Relaxed structures from a DFT study of these cases:
- an O vacancy with 2 N in place of 2 O beside it near the interface of amorphous Al2O3 on amorphous InGa3Zn2O8
- an O vacancy near the interface of amorphous Al2O3 on amorphous InGa3Zn2O8

They can include metastable forms and reference structures, such as a clean host or a free molecule. Learned potentials proposed many of the starting structures, and made any amorphous part.

A periodic cell (Al52Ga30In10N2O155Zn20, charge +1, net moment 1 μB), relaxed in r2SCAN:
269
Lattice="11 0 0 0 11 0 0 0 25.3497" pbc="T T T"
O 7.901 9.4 0.235
Ga 8.393 3.921 0.266
O 0.319 9.919 0.288
In 2.535 3.908 0.462
Zn 7.614 0.364 0.745
Zn 3.66 0.685 0.712
O 5.629 7.182 0.715
Ga 9.614 9.104 0.944
Ga 5.564 5.229 0.982
Ga 3.459 7.337 1.014
O 5.828 3.203 1.225
O 3.708 5.468 1.182
O 8.972 5.47 1.2
O 1.541 7.738 1.213
In 0.007 6.205 1.294
O 3.029 2.296 1.686
O 8.981 2.829 1.653
Zn 10.922 2.873 1.718
O 3.316 10.098 1.721
O 0.387 0.998 1.787
Zn 1.463 9.713 1.918
O 9.001 10.572 2.145
O 6.28 0.363 2.176
O 0.811 4.454 2.322
O 9.867 7.81 2.338
Ga 6.034 2.1 2.642
O 6.024 5.502 2.816
Zn 8.319 6.397 2.82
O 3.949 7.814 2.777
O 7.264 7.999 3.083
Ga 10.303 0.386 3.174
Zn 8.671 3.679 3.321
Ga 5.635 7.28 3.332
Ga 3.86 9.859 3.445
Ga 2.821 2.015 3.46
In 7.285 10.011 3.454
O 0.379 9.832 3.605
O 0.935 6.713 3.833
O 4.639 2.547 3.877
Zn 4.771 4.584 3.917
O 7.263 2.449 3.973
Ga 10.707 8.077 3.971
O 2.868 0.344 4.119
Ga 1.254 4.814 4.076
O 9.986 1.848 4.297
Zn 2.78 7.134 4.291
O 8.689 5.231 4.376
O 5.424 9.77 4.391
O 1.74 2.946 4.572
O 3.093 5.216 4.682
O 8.622 10.671 4.939
O 2.947 8.905 5.005
O 5.171 7.21 5.149
Zn 1.618 10.351 5.124
Ga 8.286 1.509 5.235
Ga 5.451 2.454 5.587
O 9.986 7.958 5.623
O 5.859 4.262 5.651
Zn 10.653 2.92 5.846
O 0.476 4.696 5.802
Ga 4.619 8.836 5.95
O 6.625 1.164 6.156
In 7.758 4.967 6.29
Zn 4.732 5.88 6.4
O 8.733 2.84 6.536
In 2.4 3.844 6.505
Zn 10.661 6.284 6.61
O 0.522 10.268 6.649
O 3.993 2.415 6.737
In 9.028 9.514 6.669
O 4.468 10.436 6.958
O 6.978 9.134 7.147
O 0.894 2.469 7.414
O 1.304 6.999 7.401
Ga 6.24 10.797 7.369
O 9.143 5.702 7.6
Zn 1.407 0.588 7.706
O 3.587 5.062 7.737
O 6.246 6.021 7.659
O 4.14 8.009 7.721
Ga 0.82 8.696 7.682
O 8.741 0.178 8.066
O 10.075 8.741 8.368
Ga 4.341 1.87 8.452
In 7.927 2.15 8.479
Ga 3.762 9.748 8.607
O 6.014 1.115 8.716
Zn 2.776 6.669 8.707
In 6.082 7.825 8.737
O 3.028 0.683 8.84
Ga 5.31 4.804 8.878
O 1.96 9.418 8.886
O 6.986 3.942 8.959
Ga 0.238 2.704 9.15
Zn 8.657 5.005 9.335
O 0.152 0.839 9.59
O 9.538 3.163 9.591
O 5.349 9.652 9.612
O 4.361 3.267 9.655
Ga 9.472 7.872 9.829
Ga 9.497 10.926 9.774
O 1.385 3.942 9.868
O 4.689 6.277 9.916
O 7.682 7.559 10.005
Zn 1.759 10.963 10.289
Zn 6.206 0.154 10.543
O 8.104 0.95 10.538
O 9.836 6.208 10.532
O 1.842 6.833 10.594
Ga 2.902 3.305 10.753
O 9.857 9.444 10.896
In 0.549 5.31 11.331
O 2.803 9.761 11.308
O 2.33 1.681 11.418
In 9.04 2.554 11.717
Ga 4.334 6.147 11.711
Zn 7.884 6.523 11.654
Ga 2.091 8.199 11.8
O 8.05 4.418 11.875
O 3.208 4.636 12.02
O 5.21 0.835 12.061
O 10.939 3.377 12.294
O 6.031 6.085 12.406
Zn 3.52 0.118 12.454
O 10.272 0.879 12.638
Ga 0.993 1.576 12.739
Ga 9.924 9.228 12.746
O 3.536 7.458 12.789
O 8.442 7.992 12.932
O 0.568 8.262 12.986
Al 6.814 4.648 13.074
Ga 6.112 1.66 13.396
O 7.916 1.897 13.436
O 5.566 3.453 13.389
O 0.291 5.557 13.447
O 1.872 0.075 13.509
Zn 3.67 3.803 13.7
O 1.764 2.791 13.974
O 6.673 10.319 13.975
Al 0.293 3.869 14.071
Ga 7.144 8.598 14.07
Ga 9.265 0.972 14.346
Al 0.57 7.039 14.315
O 9.662 10.065 14.377
N 7.433 5.621 14.577
Al 3.742 7.525 14.569
O 10.172 2.577 15.008
O 4.167 5.761 14.988
O 5.726 7.687 14.993
O 3.347 9.286 15.065
Al 1.997 10.517 15.13
O 5.614 1.465 15.24
O 2.083 6.906 15.157
O 10.25 7.418 15.412
Al 6.572 0.014 15.568
Al 5.831 5.83 15.612
O 3.443 3.512 15.681
Al 8.658 6.602 15.668
Al 1.869 2.659 15.864
N 0.856 4.274 15.926
Al 2.547 5.283 15.872
O 8.078 8.376 15.881
Al 9.93 9.145 15.926
O 8.251 0.391 16.033
O 2.32 0.983 16.074
O 0.649 9.789 16.063
Al 4.935 2.764 16.262
Al 10.041 3.661 16.486
O 5.945 4.19 16.478
O 9.046 5.159 16.612
O 5.734 9.874 16.567
Al 4.079 9.39 16.676
Al 6.408 8.22 16.837
O 8.288 2.877 17.04
O 6.857 6.437 17.095
O 4.362 7.741 17.187
Al 7.493 4.421 17.302
Al 8.163 1.253 17.585
O 2.744 5.433 17.619
O 2.962 10.215 17.633
O 4.447 1.973 17.724
Al 1.206 9.671 17.785
O 1.71 2.582 17.854
Al 2.82 1.028 17.99
O 10.305 9.153 18.133
Al 3.071 7.073 18.214
O 1.554 7.994 18.197
O 6.695 0.632 18.333
O 10.453 3.474 18.265
Al 1.357 4.409 18.275
O 0.221 5.742 18.546
O 7.005 8.562 18.473
O 9.576 0.861 18.553
O 1.055 0.25 18.657
Al 0.12 1.86 18.703
Al 7.413 6.849 18.919
Al 10.916 7.45 18.944
O 7.726 4.835 19.013
Al 9.618 5.078 19.085
O 9.156 6.886 19.06
Al 5.29 1.571 19.262
Al 6.534 10.083 19.419
Al 9.622 10.271 19.403
O 3.559 0.919 19.715
O 4.893 9.373 19.701
O 3.606 6.854 19.849
O 6.14 2.951 20.136
O 2.002 4.315 20.071
O 6.104 6.441 20.052
O 8.119 10.101 20.253
O 0.645 1.921 20.375
Al 1.152 0.155 20.555
O 5.908 0.501 20.643
Al 6.25 4.725 20.566
O 2.241 9.734 20.603
O 0.365 7.476 20.665
Al 5.08 7.847 20.687
Al 3.915 10.443 20.734
O 9.947 4.704 20.756
O 10.597 10.343 20.828
Al 3.076 5.53 20.854
Al 1.481 3.107 21.294
O 4.5 4.611 21.39
Al 6.726 1.856 21.517
Al 0.214 5.851 21.618
Al 1.883 8.166 21.57
O 6.446 8.562 21.626
O 3.756 8.277 21.918
Al 7.765 9.592 21.927
O 8.399 2.378 22.011
O 7.315 4.919 22.043
O 1.973 6.291 21.993
Al 8.99 4.246 22.208
O 1.187 0.376 22.338
O 2.838 2.475 22.279
O 0.606 4.054 22.456
O 4.075 10.965 22.509
Al 4.268 3.431 22.703
Al 10.775 10.188 22.652
O 9.905 6.071 22.796
O 9.244 9.078 22.758
O 7.249 0.119 22.88
O 5.765 2.507 22.862
Al 2.646 0.856 23.094
O 0.947 8.817 23.061
O 5.112 6.399 23.386
Al 8.582 1.374 23.495
Al 6.69 5.793 23.474
Al 4.334 7.924 23.521
Al 9.358 7.497 23.593
Al 5.523 10.821 23.565
O 10.087 0.503 23.899
O 9.371 3.81 23.98
Al 0.135 4.007 24.12
O 7.69 7.129 24.08
O 5.507 9.156 24.167
O 4.145 3.52 24.456
O 2.213 0.596 24.742
O 2.995 8.018 24.657
Al 5.807 2.629 24.793
O 6.728 4.592 24.841
Al 1.167 8.391 24.812
O 5.217 0.899 24.915
O 7.634 1.945 24.888
O 1.007 5.211 25.038
O 10.375 7.721 25.025
O 0.595 2.625 25.117
Al 6.693 8.216 25.109
Al 0.5 0.776 25.266

A periodic cell (Al52Ga30In10N2O155Zn20, charge +2), relaxed in r2SCAN:
269
Lattice="11 0 0 0 11 0 0 0 25.3497" pbc="T T T"
O 7.901 9.401 0.242
Ga 8.392 3.906 0.263
O 0.322 9.917 0.294
In 2.538 3.907 0.467
Zn 7.616 0.364 0.748
Zn 3.661 0.681 0.715
O 5.62 7.177 0.702
Ga 9.617 9.104 0.946
Ga 5.566 5.225 0.989
Ga 3.463 7.333 1.02
O 5.833 3.205 1.231
O 3.709 5.463 1.201
O 8.972 5.457 1.203
O 1.546 7.735 1.22
In 0.009 6.202 1.292
O 3.031 2.294 1.691
O 8.991 2.82 1.651
Zn 10.932 2.872 1.72
O 3.321 10.098 1.734
O 0.397 0.998 1.793
Zn 1.469 9.709 1.92
O 9.007 10.57 2.149
O 6.283 0.362 2.182
O 0.81 4.458 2.334
O 9.869 7.804 2.339
Ga 6.037 2.099 2.645
O 6.026 5.505 2.823
Zn 8.32 6.396 2.813
O 3.957 7.81 2.79
O 7.265 7.996 3.076
Ga 10.311 0.385 3.174
Zn 8.677 3.676 3.312
Ga 5.64 7.279 3.352
Ga 2.819 2.011 3.462
Ga 3.867 9.863 3.455
In 7.291 10.008 3.451
O 0.385 9.828 3.61
O 4.639 2.547 3.879
Zn 4.763 4.577 3.904
O 0.937 6.712 3.85
O 7.266 2.455 3.977
Ga 10.708 8.077 3.97
O 2.877 0.346 4.137
Ga 1.256 4.818 4.086
O 9.989 1.842 4.303
Zn 2.775 7.142 4.289
O 8.701 5.229 4.366
O 5.432 9.76 4.399
O 1.749 2.958 4.577
O 3.108 5.229 4.717
O 8.618 10.668 4.944
O 2.959 8.902 5.02
Zn 1.622 10.343 5.126
Ga 8.286 1.506 5.235
O 5.202 7.212 5.179
Ga 5.45 2.452 5.587
O 9.992 7.955 5.626
O 5.853 4.262 5.651
Zn 10.66 2.912 5.841
O 0.476 4.696 5.816
Ga 4.631 8.837 5.963
O 6.625 1.166 6.16
In 7.76 4.952 6.262
Zn 4.723 5.866 6.392
O 8.732 2.845 6.536
In 2.4 3.844 6.518
Zn 10.657 6.285 6.602
O 3.995 2.421 6.744
In 9.024 9.507 6.665
O 0.523 10.265 6.651
O 4.479 10.426 6.975
O 6.976 9.123 7.155
O 0.897 2.466 7.412
O 1.299 6.994 7.405
Ga 6.254 10.795 7.377
O 9.124 5.714 7.582
Zn 1.413 0.587 7.7
O 6.234 6.009 7.661
O 4.14 7.998 7.748
Ga 0.817 8.698 7.683
O 3.594 5.075 7.752
O 8.725 0.175 8.06
O 10.071 8.735 8.366
Ga 4.342 1.86 8.453
In 7.928 2.155 8.476
Ga 3.765 9.745 8.626
O 6.017 1.116 8.72
Zn 2.777 6.687 8.708
In 6.092 7.822 8.749
O 3.027 0.675 8.841
Ga 5.31 4.793 8.892
O 1.96 9.403 8.892
O 6.992 3.953 8.97
Ga 0.236 2.702 9.146
Zn 8.664 5.018 9.327
O 0.147 0.837 9.582
O 9.538 3.171 9.585
O 5.358 9.646 9.622
O 4.363 3.26 9.656
Ga 9.47 7.87 9.83
Ga 9.491 10.926 9.764
O 1.391 3.938 9.859
O 4.723 6.262 9.953
O 7.689 7.504 10.008
Zn 1.75 10.962 10.285
Zn 6.207 0.156 10.544
O 8.104 0.955 10.533
O 9.858 6.206 10.527
O 1.883 6.823 10.592
Ga 2.901 3.294 10.75
O 9.842 9.444 10.887
In 0.568 5.305 11.323
O 2.806 9.765 11.299
O 2.328 1.675 11.416
In 9.048 2.544 11.709
Ga 4.305 6.139 11.734
Zn 7.933 6.502 11.683
Ga 2.092 8.205 11.792
O 8.063 4.417 11.885
O 3.195 4.625 12.025
O 5.207 0.825 12.057
O 10.944 3.368 12.286
O 6.037 6.062 12.417
Zn 3.516 0.117 12.454
O 10.268 0.865 12.622
Ga 0.987 1.568 12.735
Ga 9.929 9.251 12.738
O 3.534 7.467 12.791
O 8.432 8.012 12.93
O 0.564 8.264 12.964
Al 6.808 4.6 13.07
Ga 6.119 1.619 13.404
O 7.919 1.915 13.438
O 5.553 3.419 13.369
O 0.284 5.559 13.431
O 1.867 0.071 13.506
Zn 3.657 3.752 13.69
O 1.767 2.786 13.969
O 6.67 10.362 13.987
Al 0.296 3.869 14.055
Ga 7.135 8.636 14.064
Ga 9.264 0.972 14.344
Al 0.558 7.043 14.299
O 9.661 10.073 14.371
N 7.375 5.659 14.528
Al 3.725 7.535 14.574
O 10.192 2.555 14.996
O 4.154 5.775 14.985
O 5.718 7.709 14.981
O 3.34 9.291 15.068
Al 1.993 10.522 15.133
O 2.066 6.911 15.15
O 5.618 1.474 15.254
O 10.234 7.436 15.385
Al 6.574 0.029 15.599
Al 5.808 5.84 15.611
Al 8.631 6.638 15.605
O 3.436 3.518 15.678
Al 1.865 2.659 15.867
N 0.848 4.277 15.902
Al 2.538 5.287 15.861
O 8.065 8.402 15.864
Al 9.926 9.161 15.925
O 8.263 0.385 16.042
O 2.324 0.987 16.075
O 0.645 9.797 16.063
Al 4.926 2.771 16.265
O 9.011 5.138 16.449
Al 10.038 3.651 16.459
O 5.94 4.198 16.46
O 5.727 9.876 16.573
Al 4.072 9.392 16.678
Al 6.406 8.226 16.834
O 8.295 2.875 17.016
O 6.867 6.444 17.062
O 4.36 7.739 17.18
Al 7.501 4.422 17.258
Al 8.17 1.26 17.587
O 2.734 5.434 17.61
O 2.96 10.217 17.64
O 4.441 1.986 17.73
O 1.704 2.59 17.85
Al 1.202 9.674 17.787
Al 2.817 1.031 17.994
O 10.303 9.158 18.131
O 10.444 3.483 18.245
Al 3.067 7.071 18.211
O 1.552 7.995 18.195
O 6.693 0.638 18.319
Al 1.361 4.412 18.285
O 0.215 5.739 18.536
O 7.002 8.553 18.47
O 9.572 0.867 18.566
O 1.053 0.258 18.656
Al 0.113 1.867 18.703
Al 7.42 6.833 18.904
Al 10.916 7.451 18.941
O 7.76 4.844 18.956
Al 9.622 5.075 19.105
O 9.162 6.888 19.054
Al 5.287 1.581 19.264
Al 6.536 10.089 19.403
Al 9.619 10.27 19.405
O 3.561 0.92 19.717
O 4.903 9.371 19.711
O 3.61 6.848 19.844
O 6.109 6.426 20.041
O 6.141 2.964 20.138
O 2 4.318 20.075
O 8.113 10.091 20.251
O 0.641 1.927 20.374
Al 1.148 0.159 20.555
O 5.916 0.509 20.634
Al 6.216 4.725 20.597
O 2.24 9.735 20.603
O 0.366 7.471 20.664
Al 5.079 7.835 20.681
Al 3.912 10.444 20.734
O 9.949 4.697 20.767
O 10.594 10.342 20.83
Al 3.068 5.536 20.86
Al 1.48 3.107 21.298
O 4.489 4.616 21.406
Al 6.727 1.86 21.517
Al 0.214 5.851 21.63
Al 1.879 8.17 21.573
O 6.449 8.542 21.632
O 3.758 8.273 21.915
Al 7.765 9.59 21.929
O 8.398 2.38 22.014
O 7.31 4.92 22.049
O 1.972 6.299 21.999
Al 8.985 4.243 22.214
O 1.184 0.379 22.337
O 2.837 2.471 22.282
O 0.616 4.061 22.462
O 4.078 10.964 22.508
Al 4.261 3.426 22.713
Al 10.774 10.19 22.655
O 9.9 6.07 22.801
O 9.242 9.078 22.761
O 7.248 0.118 22.878
O 5.762 2.507 22.863
Al 2.645 0.85 23.095
O 0.947 8.818 23.064
O 5.118 6.407 23.381
Al 8.583 1.373 23.496
Al 6.696 5.795 23.484
Al 4.332 7.932 23.523
Al 9.36 7.499 23.597
Al 5.524 10.827 23.568
O 10.087 0.502 23.904
O 9.375 3.805 23.981
Al 0.139 4.004 24.124
O 7.692 7.132 24.088
O 5.511 9.159 24.163
O 4.147 3.523 24.463
O 2.215 0.589 24.743
O 2.998 8.017 24.662
Al 5.807 2.631 24.796
O 6.727 4.592 24.844
Al 1.17 8.391 24.816
O 5.218 0.902 24.92
O 7.635 1.947 24.889
O 1.01 5.208 25.043
O 10.377 7.719 25.029
O 0.601 2.622 25.121
Al 6.693 8.22 25.113
Al 0.504 0.774 25.269

A periodic cell (Al52Ga30In10N2O155Zn20), relaxed in r2SCAN:
269
Lattice="11 0 0 0 11 0 0 0 25.3497" pbc="T T T"
Ga 8.375 3.906 0.24
O 7.878 9.385 0.237
O 0.301 9.917 0.287
In 2.525 3.905 0.435
Zn 7.58 0.345 0.722
Zn 3.645 0.681 0.702
O 5.631 7.19 0.752
Ga 9.597 9.099 0.933
Ga 5.552 5.233 0.966
Ga 3.437 7.336 1.015
O 5.809 3.198 1.213
O 3.693 5.468 1.168
O 8.954 5.461 1.177
O 1.519 7.734 1.209
In 10.986 6.198 1.267
O 8.98 2.82 1.626
O 3.013 2.298 1.678
Zn 10.922 2.876 1.697
O 3.307 10.103 1.731
O 0.376 1 1.772
Zn 1.454 9.713 1.907
O 8.989 10.564 2.14
O 6.271 0.353 2.177
O 0.791 4.462 2.321
O 9.858 7.801 2.329
Ga 6.031 2.095 2.626
O 6.007 5.496 2.809
Zn 8.303 6.395 2.79
O 3.925 7.813 2.784
O 7.258 7.989 3.118
Ga 10.296 0.383 3.157
Zn 8.679 3.669 3.292
Ga 5.618 7.277 3.322
Ga 2.814 2.009 3.452
Ga 3.849 9.855 3.455
In 7.28 10.006 3.46
O 0.376 9.831 3.595
O 4.638 2.535 3.869
Zn 4.762 4.573 3.908
O 0.939 6.715 3.855
O 7.268 2.443 3.952
Ga 10.704 8.074 3.958
O 2.86 0.342 4.127
Ga 1.253 4.811 4.073
O 9.992 1.847 4.284
O 8.7 5.226 4.332
Zn 2.782 7.132 4.325
O 5.416 9.762 4.397
O 1.74 2.942 4.568
O 3.092 5.205 4.682
O 8.631 10.666 4.937
O 2.942 8.911 5.03
Zn 1.599 10.35 5.125
Ga 8.292 1.505 5.217
O 5.141 7.206 5.151
Ga 5.46 2.443 5.575
O 5.87 4.252 5.631
O 9.998 7.973 5.617
Zn 10.675 2.907 5.847
O 0.493 4.69 5.807
Ga 4.615 8.834 5.97
O 6.63 1.146 6.129
In 7.774 4.972 6.237
Zn 4.757 5.86 6.41
O 8.74 2.84 6.509
In 2.417 3.852 6.511
Zn 10.701 6.305 6.588
O 4.012 2.422 6.736
In 9.066 9.529 6.684
O 0.512 10.28 6.657
O 4.496 10.43 6.979
O 7.022 9.136 7.179
O 0.928 2.455 7.417
O 1.339 7.022 7.389
Ga 6.271 10.796 7.379
O 9.17 5.694 7.515
O 6.27 6.003 7.647
Zn 1.446 0.568 7.734
Ga 0.832 8.707 7.7
O 3.605 5.069 7.752
O 4.172 8.016 7.77
O 8.778 0.205 8.078
O 10.095 8.742 8.393
Ga 4.379 1.895 8.454
In 7.975 2.191 8.466
Ga 3.804 9.757 8.646
O 6.059 1.141 8.698
Zn 2.813 6.679 8.709
In 6.133 7.803 8.774
O 3.082 0.705 8.863
Ga 5.372 4.809 8.919
O 1.975 9.494 8.859
O 7.052 3.967 9.021
Ga 0.31 2.732 9.163
Zn 8.676 5.137 9.284
O 9.598 3.219 9.537
O 0.182 0.869 9.639
O 5.425 9.666 9.617
O 4.427 3.274 9.668
Ga 9.52 10.952 9.789
O 1.497 3.949 9.86
O 7.776 7.305 9.924
Ga 9.516 7.866 9.878
O 4.8 6.273 9.96
Zn 1.816 0.014 10.315
Zn 6.235 0.197 10.538
O 8.127 1.006 10.54
O 9.998 6.194 10.457
O 1.969 6.898 10.582
Ga 2.997 3.337 10.81
O 9.811 9.467 10.909
In 0.68 5.348 11.297
O 2.889 9.781 11.28
O 2.355 1.718 11.446
In 9.106 2.637 11.611
Zn 7.886 6.399 11.743
Ga 4.421 6.347 11.765
Ga 2.123 8.254 11.836
O 5.178 0.913 12.002
O 8.079 4.467 11.962
O 3.347 4.722 12.011
O 10.976 3.436 12.236
O 6.063 6.947 12.368
Zn 3.507 0.143 12.491
O 10.189 1.012 12.639
Ga 0.972 1.602 12.74
Ga 9.857 9.174 12.771
O 3.458 7.483 12.919
O 8.479 7.938 12.906
O 0.578 8.287 12.953
Ga 6 1.8 13.321
O 5.645 3.614 13.413
O 0.459 5.566 13.393
O 1.811 0.055 13.476
O 7.833 2.231 13.458
Al 7.343 4.17 13.523
Ga 6.729 8.284 13.522
Zn 3.796 4.086 13.763
O 6.599 10.101 13.774
O 1.705 2.773 13.983
Al 0.305 3.902 14.05
Ga 9.225 1.08 14.324
Al 0.651 7.046 14.268
O 9.681 10.138 14.334
N 7.553 5.488 14.71
Al 3.741 7.544 14.74
O 10.09 2.696 14.959
O 4.177 5.737 14.983
O 5.731 7.665 15.047
O 5.533 1.399 15.109
O 3.34 9.353 15.062
Al 1.943 10.507 15.12
O 2.083 6.91 15.236
O 10.293 7.379 15.287
Al 6.511 10.89 15.318
Al 5.905 5.792 15.544
O 3.423 3.493 15.648
Al 8.718 6.562 15.647
Al 1.844 2.663 15.843
Al 9.906 9.083 15.793
O 8.112 0.496 15.856
N 0.835 4.29 15.912
Al 2.524 5.271 15.906
O 8.238 8.33 16.026
O 2.237 0.974 16.058
O 0.605 9.749 16.064
Al 4.911 2.716 16.219
Al 10.026 3.73 16.497
O 5.888 4.141 16.496
O 5.75 9.868 16.5
Al 6.566 8.251 16.719
Al 4.079 9.416 16.689
O 9.141 5.272 16.868
O 8.29 2.939 16.99
O 4.16 7.721 17.043
O 6.776 6.429 17.122
Al 7.465 4.5 17.238
Al 8.105 1.285 17.472
O 2.706 5.398 17.646
O 2.932 10.221 17.639
O 4.42 1.903 17.665
O 1.694 2.584 17.837
Al 1.156 9.656 17.798
Al 2.774 1.023 17.974
Al 2.998 7.064 18.188
O 1.508 7.993 18.232
O 6.688 0.66 18.318
O 10.465 3.484 18.263
Al 1.313 4.404 18.312
O 10.33 9.162 18.251
O 6.943 8.586 18.436
O 9.531 0.862 18.451
O 0.22 5.768 18.633
O 1.026 0.257 18.654
Al 0.09 1.857 18.673
Al 7.358 6.879 18.892
O 7.641 4.835 19.011
Al 9.559 5.122 19.01
Al 10.862 7.486 18.989
O 9.098 6.916 19.11
Al 5.263 1.582 19.224
Al 6.506 10.102 19.369
Al 9.583 10.308 19.396
O 3.525 0.954 19.704
O 4.86 9.392 19.686
O 3.583 6.864 19.817
O 6.092 2.954 20.121
O 2.005 4.292 20.073
O 6.082 6.478 20.067
O 8.074 10.106 20.238
O 0.608 1.929 20.356
Al 6.273 4.742 20.494
Al 1.116 0.172 20.551
O 5.864 0.508 20.622
O 2.219 9.759 20.62
O 9.893 4.722 20.71
O 0.307 7.525 20.711
Al 5.04 7.864 20.666
Al 3.897 10.486 20.71
Al 3.063 5.535 20.828
O 10.538 10.41 20.842
Al 1.458 3.099 21.282
O 4.491 4.636 21.385
Al 6.688 1.869 21.485
Al 0.167 5.856 21.567
Al 1.851 8.171 21.565
O 6.383 8.582 21.656
O 3.719 8.245 21.916
Al 7.731 9.589 21.907
O 8.366 2.37 21.987
O 7.292 4.912 22.024
O 1.932 6.279 21.954
Al 8.972 4.242 22.17
O 1.155 0.4 22.34
O 2.818 2.481 22.279
O 0.552 4.037 22.425
O 4.052 10.963 22.503
Al 10.743 10.2 22.643
Al 4.254 3.443 22.678
O 9.213 9.076 22.746
O 9.889 6.056 22.792
O 7.225 0.11 22.876
O 5.742 2.502 22.852
Al 2.626 0.859 23.086
O 0.927 8.838 23.064
Al 8.55 1.373 23.474
Al 6.671 5.785 23.451
O 5.093 6.397 23.454
Al 4.311 7.924 23.513
Al 9.339 7.492 23.571
Al 5.503 10.811 23.55
O 10.055 0.503 23.903
O 9.345 3.792 23.957
Al 0.108 4.006 24.092
O 7.673 7.121 24.067
O 5.474 9.156 24.182
O 4.13 3.518 24.44
O 2.196 0.592 24.738
O 2.975 8.021 24.659
Al 5.785 2.624 24.775
O 6.711 4.587 24.829
Al 1.147 8.396 24.803
O 5.202 0.891 24.908
O 7.61 1.939 24.877
O 0.988 5.202 25.02
O 10.354 7.72 25.011
O 0.582 2.626 25.098
Al 6.67 8.203 25.095
Al 0.479 0.776 25.249
